Relaxed point defects in O7V2Tl2K2 (P-3m1)

Each is one defect in a periodic cell, named by the atoms that it adds and removes. Nearby atoms may have rearranged, and its site needn't be the most stable one. Unless it was free, the lattice is the bulk crystal's, which may come from another functional.

N in place of one O atom (K8NO27Tl8V8, charge +1), loosely relaxed in r2SCAN:
52
Lattice="-5.8774 0 -7.6948 2.9387 -5.09 -7.6948 -5.8774 -10.18 0" pbc="T T T"
V -5.99 -10.375 -13.702
V -2.92 -5.068 -13.47
O -4.038 -6.341 -13.4
O -7.256 -11.539 -13.344
O -6.319 -8.803 -13.184
O -3.414 -3.708 -12.551
K -5.73 -13.601 -12.156
K -2.848 -8.558 -12.176
K -5.767 -6.814 -11.057
K -8.882 -11.816 -10.787
O -7.361 -9.542 -10.205
O -5.651 -11.744 -10.1
O -4.602 -9.151 -10.094
O -1.549 -9.641 -9.981
O -2.738 -6.631 -10.03
O -4.406 -14.502 -9.916
O -4.476 -4.45 -9.927
O -1.672 -4.03 -9.945
V -5.894 -10.136 -9.615
V -2.961 -5.047 -9.455
Tl -8.71 -8.375 -8.464
Tl -5.922 -13.454 -8.392
Tl -2.963 -8.472 -8.391
Tl -5.934 -3.405 -8.219
O -6.002 -10.128 -7.8
O -8.727 -5.227 -7.765
O -2.949 -5.078 -7.661
N -2.784 -14.427 -7.508
Tl -0.097 -6.881 -7.105
Tl -5.813 -6.72 -7.072
Tl -2.939 -1.674 -7.021
Tl -3.1 -12.475 -6.664
V -5.791 -10.211 -6.042
V -2.904 -5.048 -5.867
O -4.215 -10.943 -5.697
O -7.048 -11.122 -5.393
O -5.875 -8.651 -5.426
O -7.459 -5.827 -5.375
O -1.41 -5.706 -5.384
O -4.224 -5.975 -5.329
O -3.055 -3.441 -5.33
O -4.323 -0.53 -5.313
K -2.991 -8.398 -4.548
K -0.174 -3.335 -4.316
K -5.892 -6.752 -3.282
K -2.948 -1.538 -3.164
O -2.558 -6.573 -2.495
O -4.574 -9.061 -2.417
O -1.752 -3.878 -2.275
V -2.915 -5.045 -1.865
O 0.276 -1.39 -1.826
V -5.817 -9.896 -1.619

N in place of one O atom (K8NO27Tl8V8, atomic moments summing to 0.7 μB), loosely relaxed in r2SCAN:
52
Lattice="-5.8774 0 -7.6948 2.9387 -5.09 -7.6948 -5.8774 -10.18 0" pbc="T T T"
V -5.887 -10.219 -13.6
V -2.95 -5.128 -13.515
O -7.162 -11.218 -13.081
O -6.117 -8.62 -13.088
O -4.203 -6.209 -13.081
O -9.122 -13.723 -12.997
K -5.839 -13.574 -12.176
K -2.892 -8.519 -12.174
K -8.792 -11.851 -10.929
K -5.841 -6.825 -10.942
O -7.342 -9.509 -10.054
O -1.671 -4.121 -10.052
O -4.417 -14.567 -10.007
O -5.733 -11.784 -10.034
O -1.491 -9.545 -10.002
O -4.558 -9.253 -10.034
O -2.787 -6.681 -10.004
O -4.455 -4.441 -10.012
V -5.883 -10.179 -9.506
V -2.965 -5.069 -9.493
Tl -5.93 -13.564 -8.356
Tl -8.834 -8.452 -8.411
Tl -2.947 -8.476 -8.364
Tl -5.887 -3.383 -8.335
O -5.905 -10.173 -7.7
N -11.664 -10.086 -7.672
O -8.802 -5.149 -7.707
O -2.942 -5.016 -7.692
Tl -2.935 -11.889 -7.039
Tl 0.027 -6.794 -7.036
Tl -5.836 -6.748 -7.027
Tl -2.937 -1.63 -7.002
V -5.863 -10.151 -5.896
V -2.912 -5.038 -5.889
O -4.397 -10.844 -5.39
O -5.97 -8.538 -5.374
O -7.332 -5.737 -5.368
O -1.436 -5.715 -5.39
O -7.183 -11.051 -5.319
O -4.223 -5.974 -5.348
O -3.05 -3.437 -5.338
O -4.385 -0.64 -5.297
K -2.946 -8.433 -4.514
K -0.047 -3.338 -4.452
K -5.892 -6.753 -3.22
K -2.964 -1.647 -3.167
O -4.575 -9.135 -2.418
O -2.681 -6.638 -2.395
O -1.666 -4.028 -2.299
O 0.233 -1.56 -2.277
V -5.849 -10.11 -1.835
V -2.92 -5.066 -1.811

N in place of one O atom (K8NO27Tl8V8, charge -1), loosely relaxed in r2SCAN:
52
Lattice="-5.8774 0 -7.6948 2.9387 -5.09 -7.6948 -5.8774 -10.18 0" pbc="T T T"
V -5.828 -10.135 -13.594
V -2.927 -5.069 -13.568
O -8.435 -13.68 -13.053
O -5.547 -8.531 -13.092
O -7.319 -10.702 -13.044
O -4.468 -5.559 -13.034
K -5.769 -13.583 -12.191
K -2.902 -8.533 -12.161
K -8.801 -11.881 -10.927
K -5.897 -6.775 -10.941
O -6.109 -11.794 -10.052
O -7.171 -9.191 -10.067
O -4.239 -14.299 -9.991
O -4.388 -9.576 -10.041
O -1.271 -9.179 -10.007
O -3.171 -6.703 -10.033
O -1.455 -4.499 -10.045
O -4.219 -4.11 -10.023
V -5.897 -10.185 -9.522
V -2.944 -5.106 -9.503
Tl -5.911 -13.537 -8.36
Tl -8.817 -8.482 -8.36
Tl -2.982 -8.514 -8.359
Tl -5.871 -3.426 -8.34
O -5.946 -10.17 -7.755
O -8.77 -5.073 -7.704
O -2.936 -5.103 -7.701
O 2.921 -5.083 -7.672
Tl -3.003 -11.802 -6.978
Tl -5.88 -6.887 -7.009
Tl 0.051 -6.734 -7.027
Tl -2.891 -1.681 -6.986
V -5.887 -10.2 -5.902
V -2.948 -5.131 -5.898
N -4.561 -11.114 -5.423
O -7.513 -6.056 -5.365
O -1.667 -6.124 -5.387
O -4.431 -5.753 -5.364
O -4.666 -1.074 -5.37
O -7.376 -10.923 -5.329
O -5.731 -8.548 -5.348
O -2.754 -3.541 -5.345
K -3.058 -8.549 -4.503
K -0.055 -3.279 -4.484
K -5.878 -6.823 -3.197
K -2.942 -1.683 -3.222
O -1.441 -4.47 -2.353
O -4.405 -9.564 -2.303
O -3.148 -6.68 -2.34
O -0.227 -1.614 -2.276
V -5.891 -10.187 -1.773
V -2.927 -5.083 -1.806

N in place of one O atom (K8NO27Tl8V8, charge +2, atomic moments summing to 0.7 μB), loosely relaxed in r2SCAN:
52
Lattice="-5.8774 0 -7.6948 2.9387 -5.09 -7.6948 -5.8774 -10.18 0" pbc="T T T"
O -5.907 -10.195 -15.325
V -3.181 -4.678 -13.621
V -5.844 -10.248 -13.529
O -7.305 -11.023 -13.082
O -4.343 -5.723 -13.063
O -1.689 -5.171 -13.087
O -5.773 -8.642 -12.973
K -5.807 -13.496 -12.18
K -2.956 -8.624 -12.157
K -5.817 -6.837 -10.825
K -8.766 -11.721 -10.709
O -5.834 -11.783 -10.117
O -2.881 -6.671 -10.074
O -1.685 -4.143 -10.119
O -7.245 -9.38 -9.977
O -4.453 -9.362 -9.959
O -1.43 -9.407 -9.976
O -4.46 -4.368 -10.03
V -5.841 -10.213 -9.487
V -2.993 -5.055 -9.535
Tl -5.942 -13.58 -8.429
Tl -2.933 -8.354 -8.378
Tl -8.735 -8.474 -8.349
Tl -5.86 -3.413 -8.255
O -3.156 -14.93 -7.668
O -5.896 -10.394 -7.695
O -2.958 -5.052 -7.731
Tl -2.46 -11.546 -7.564
Tl -5.797 -7.064 -6.983
Tl -0.03 -6.852 -7.011
Tl -3.017 -1.614 -6.956
V -5.632 -10.678 -5.942
V -3 -5.071 -5.931
N -4.346 -12.051 -5.803
O -7.427 -6.074 -5.37
O -4.344 -5.963 -5.403
O -1.578 -5.827 -5.38
O -3.105 -3.463 -5.359
O -3.762 -13.088 -5.293
O -7.102 -11.178 -5.307
O -5.19 -9.186 -5.334
K -2.729 -8.346 -4.453
K -0.356 -3.553 -4.329
K -5.792 -6.878 -3.27
K -3.016 -1.648 -3.133
O -7.278 -9.381 -2.454
O -4.486 -9.305 -2.292
O -2.855 -6.666 -2.304
O -1.597 -4.156 -2.194
O 0.073 -1.56 -2.19
V -5.896 -10.101 -1.796
V -2.944 -5.064 -1.745
